Relaxed structures: F-43m VFeSb(110) on Pca21 ZrO2(110)

3 cells of VFeSb(110) on 2 of ZrO2(110), with [1-1-2] along [1-10]; the film is strained by +4.0% and +2.3% in the plane and −3.1% along its normal. The learned potential PET-MAD placed the film on the substrate, for up to three pairs of terminations. DFT then relaxed up to 6 Å on each side of the interface, with the rest of the substrate held and the rest of the film rigid, and the same atoms of each slab alone.

The strained slab of F-43m VFeSb(110) alone (33 Fe, 33 Sb and 33 V atoms), relaxed in r2SCAN+rVV10:
99
Lattice="0 7.3101 0 -10.1708 0 0 0 0 33.6" pbc="T T F"
Sb -1.016 0.923 6.733
Sb -4.408 3.361 6.735
Sb -7.798 5.793 6.736
V -6.161 0.851 7.172
Fe -3.587 0.915 7.189
V -9.546 3.283 7.172
Fe -6.982 3.343 7.186
V -2.766 5.723 7.173
Fe -0.2 5.786 7.189
V -2.856 1.956 8.829
V -6.246 4.392 8.832
V -9.638 6.83 8.829
Fe -0.206 2.12 8.862
Fe -3.597 4.559 8.862
Fe -6.987 6.994 8.862
Sb -7.918 1.974 9.019
Sb -1.137 4.41 9.016
Sb -4.528 6.848 9.015
V -6.186 0.816 10.943
Fe -3.647 0.841 10.947
Sb -1.112 0.801 10.861
Sb -4.501 3.237 10.861
V -9.577 3.253 10.943
Fe -7.036 3.279 10.948
Sb -7.893 5.675 10.861
V -2.796 5.69 10.942
Fe -0.257 5.714 10.947
Sb -7.913 1.991 12.871
V -2.821 1.996 12.873
Fe -0.257 2.061 12.871
V -6.211 4.433 12.873
Sb -1.132 4.428 12.871
Fe -3.647 4.498 12.871
V -9.601 6.87 12.873
Fe -7.037 6.935 12.871
Sb -4.522 6.864 12.871
V -6.211 0.778 14.839
Fe -3.647 0.843 14.837
Sb -1.132 0.772 14.838
V -9.601 3.215 14.839
Sb -4.522 3.209 14.838
Fe -7.037 3.28 14.837
Sb -7.913 5.646 14.838
V -2.821 5.651 14.839
Fe -0.257 5.716 14.837
Sb -7.913 1.991 16.804
V -2.821 1.996 16.806
Fe -0.257 2.061 16.804
V -6.211 4.433 16.806
Sb -1.132 4.428 16.804
Fe -3.647 4.498 16.804
V -9.601 6.87 16.806
Fe -7.037 6.935 16.804
Sb -4.522 6.864 16.804
V -6.211 0.778 18.773
Fe -3.647 0.843 18.771
Sb -1.132 0.772 18.771
V -9.601 3.215 18.773
Sb -4.522 3.209 18.771
Fe -7.037 3.28 18.771
Sb -7.913 5.646 18.771
V -2.821 5.651 18.773
Fe -0.257 5.716 18.771
Sb -7.913 1.991 20.738
V -2.821 1.996 20.739
Fe -0.257 2.061 20.737
V -6.211 4.433 20.739
Sb -1.132 4.428 20.738
Fe -3.647 4.498 20.737
V -9.601 6.87 20.739
Fe -7.037 6.935 20.737
Sb -4.522 6.864 20.738
Fe -3.636 0.864 22.637
Fe -7.026 3.301 22.637
Fe -0.245 5.737 22.637
V -6.185 0.811 22.658
Sb -1.11 0.806 22.75
V -9.576 3.248 22.658
Sb -4.501 3.243 22.75
Sb -7.891 5.68 22.75
V -2.795 5.684 22.658
Sb -7.895 2.002 24.587
Sb -1.114 4.439 24.587
Sb -4.505 6.876 24.587
Fe -0.2 2.126 24.714
Fe -3.591 4.563 24.714
Fe -6.981 6.999 24.714
V -2.82 2.007 24.782
V -6.21 4.444 24.782
V -9.601 6.88 24.782
V -6.119 0.9 26.432
Fe -3.598 0.905 26.418
V -9.51 3.336 26.432
Fe -6.988 3.342 26.418
V -2.729 5.773 26.432
Fe -0.208 5.779 26.418
Sb -1.031 0.909 26.84
Sb -4.421 3.346 26.84
Sb -7.812 5.782 26.84

The interface (33 Fe, 80 O, 33 Sb, 33 V and 40 Zr atoms), relaxed in r2SCAN+rVV10:
219
Lattice="0 7.3101 0 -10.1708 0 0 0 0 53.76" pbc="T T F"
O -7.349 5.507 7.135
O -2.263 5.507 7.135
Zr -7.817 3.627 7.902
Zr -2.732 3.627 7.902
O -6.318 1.583 8.005
O -1.233 1.583 8.005
O -8.8 1.667 8.023
O -3.714 1.667 8.023
Zr -7.548 7.285 8.067
Zr -2.463 7.285 8.067
O -9.598 4.38 8.166
O -4.513 4.38 8.166
O -8.927 6.842 9.523
O -3.842 6.842 9.523
Zr -10.154 1.344 9.641
Zr -5.069 1.344 9.641
O -7.006 4.057 9.606
O -1.921 4.057 9.606
O -6.351 6.774 9.699
O -1.265 6.774 9.699
Zr -10.163 5.056 9.961
Zr -5.078 5.056 9.961
O -9.506 3.089 10.485
O -4.421 3.089 10.485
O -6.958 1.618 10.85
O -1.873 1.618 10.85
Zr -7.651 6.98 11.438
Zr -2.566 6.98 11.438
Zr -7.636 3.383 11.567
Zr -2.551 3.383 11.567
O -9.47 0.701 11.745
O -4.384 0.701 11.745
O -8.896 5.254 11.675
O -3.811 5.254 11.675
O -6.359 5.104 11.79
O -1.274 5.104 11.79
O -6.919 0.184 13.239
O -1.833 0.184 13.239
O -8.899 3.077 13.207
O -3.814 3.077 13.207
O -6.357 2.944 13.334
O -1.271 2.944 13.334
Zr -10.163 4.796 13.461
Zr -5.077 4.796 13.461
Zr -10.163 1.261 13.586
Zr -5.077 1.261 13.586
O -9.462 6.601 14.098
O -4.376 6.601 14.098
O -6.919 5.098 14.55
O -1.833 5.098 14.55
Zr -7.62 3.129 15.062
Zr -2.534 3.129 15.062
Zr -7.62 6.904 15.187
Zr -2.534 6.904 15.187
O -8.899 1.446 15.314
O -3.814 1.446 15.314
O -6.357 1.312 15.441
O -1.271 1.312 15.441
O -9.462 4.205 15.409
O -4.376 4.205 15.409
O -6.919 3.693 16.892
O -1.833 3.693 16.892
O -8.899 6.585 16.859
O -3.814 6.585 16.859
O -6.357 6.452 16.986
O -1.271 6.452 16.986
Zr -10.163 0.994 17.113
Zr -5.077 0.994 17.113
Zr -10.163 4.769 17.238
Zr -5.077 4.769 17.238
O -9.462 2.799 17.75
O -4.376 2.799 17.75
O -6.919 1.297 18.202
O -1.833 1.297 18.202
Zr -7.62 6.637 18.714
Zr -2.534 6.637 18.714
Zr -7.62 3.102 18.839
Zr -2.534 3.102 18.839
O -8.899 4.954 18.966
O -3.814 4.954 18.966
O -9.462 0.403 19.061
O -4.376 0.403 19.061
O -6.357 4.821 19.093
O -1.271 4.821 19.093
O -8.903 2.761 20.467
O -3.798 2.776 20.487
O -6.874 7.203 20.53
O -6.338 2.705 20.6
O -1.837 7.15 20.564
Zr -5.037 4.49 20.706
O -1.287 2.666 20.774
Zr -10.133 4.467 20.774
Zr -0.038 0.891 20.905
Zr -5.059 1.017 20.879
O -9.376 6.263 21.291
O -4.345 6.354 21.34
O -6.677 4.831 22.029
O -1.532 4.88 22.306
Zr -7.625 2.814 22.366
Zr -2.499 2.809 22.524
Zr -7.613 6.702 22.469
O -8.932 1.12 22.609
O -3.806 1.217 22.643
O -4.132 4.074 22.613
Zr -2.7 6.566 22.579
O -6.34 1.145 22.694
O -9.429 3.778 22.663
O -1.26 0.776 22.906
O -9.082 6.144 23.95
O -7.04 3.413 24.133
Zr -5.487 4.618 24.071
O -6.453 6.452 24.114
O -3.913 6.373 24.172
Zr -0.243 4.481 24.288
Zr -5.127 0.707 24.437
O -1.761 3.125 24.355
Zr -10.028 0.466 24.485
O -4.607 2.897 24.959
O -1.208 6.171 25.012
O -8.256 1.1 25.307
V -4.464 2.896 26.742
Fe -1.766 3.194 26.678
Sb -9.393 3.315 26.703
Sb -2.7 0.81 26.785
Sb -6.061 5.624 26.843
V -0.932 5.696 26.842
V -7.661 0.646 26.873
Fe -8.692 5.735 26.864
Fe -5.223 0.767 27.023
Sb -2.755 4.423 28.636
Fe -8.671 2.039 28.691
V -1.013 2.135 28.654
V -7.855 4.532 28.741
Fe -1.853 6.801 28.724
Fe -5.243 4.384 28.819
V -4.383 6.825 28.794
Sb -9.54 7.002 28.804
Sb -6.179 2.087 28.856
V -7.808 0.804 30.746
Sb -2.713 0.836 30.694
Fe -1.85 3.228 30.67
Sb -9.51 3.267 30.714
V -4.405 3.262 30.712
Fe -8.642 5.651 30.713
Sb -6.13 5.695 30.732
V -1.058 5.663 30.695
Fe -5.248 0.737 30.756
Fe -8.64 1.975 32.68
Sb -6.125 2.046 32.68
V -1.033 2.04 32.682
Fe -5.25 4.412 32.68
V -7.814 4.477 32.682
Sb -2.735 4.482 32.68
Fe -1.859 6.849 32.68
Sb -9.515 6.919 32.68
V -4.423 6.914 32.682
V -7.814 0.822 34.648
Fe -5.25 0.757 34.647
Sb -2.735 0.827 34.647
Fe -1.859 3.194 34.647
Sb -9.515 3.264 34.647
V -4.423 3.259 34.648
Fe -8.64 5.63 34.647
Sb -6.125 5.701 34.647
V -1.033 5.695 34.648
Fe -8.64 1.975 36.613
Sb -6.125 2.046 36.613
V -1.033 2.04 36.615
Fe -5.25 4.412 36.613
V -7.814 4.477 36.615
Sb -2.735 4.482 36.613
Fe -1.859 6.849 36.613
Sb -9.515 6.919 36.613
V -4.423 6.914 36.615
V -7.814 0.822 38.582
Fe -5.25 0.757 38.58
Sb -2.735 0.827 38.58
Fe -1.859 3.194 38.58
Sb -9.515 3.264 38.58
V -4.423 3.259 38.582
Fe -8.64 5.63 38.58
Sb -6.125 5.701 38.58
V -1.033 5.695 38.582
Fe -8.64 1.975 40.546
Sb -6.125 2.046 40.546
V -1.033 2.04 40.548
Fe -5.25 4.412 40.546
V -7.814 4.477 40.548
Sb -2.735 4.482 40.546
Fe -1.859 6.849 40.546
Sb -9.515 6.919 40.546
V -4.423 6.914 40.548
Fe -5.238 0.736 42.446
Fe -1.848 3.173 42.446
Fe -8.628 5.609 42.446
V -7.788 0.789 42.467
V -4.398 3.225 42.467
V -1.007 5.662 42.467
Sb -2.713 0.794 42.559
Sb -9.493 3.23 42.559
Sb -6.103 5.667 42.559
Sb -6.107 2.034 44.396
Sb -2.717 4.471 44.396
Sb -9.497 6.907 44.396
Fe -8.583 1.911 44.523
Fe -5.193 4.347 44.523
Fe -1.803 6.784 44.523
V -1.033 2.029 44.591
V -7.813 4.466 44.591
V -4.423 6.903 44.591
V -7.722 0.7 46.241
Fe -5.201 0.695 46.227
V -4.332 3.137 46.241
Fe -1.81 3.131 46.227
Fe -8.591 5.568 46.227
V -0.942 5.574 46.241
Sb -2.634 0.691 46.649
Sb -9.414 3.127 46.649
Sb -6.024 5.564 46.649
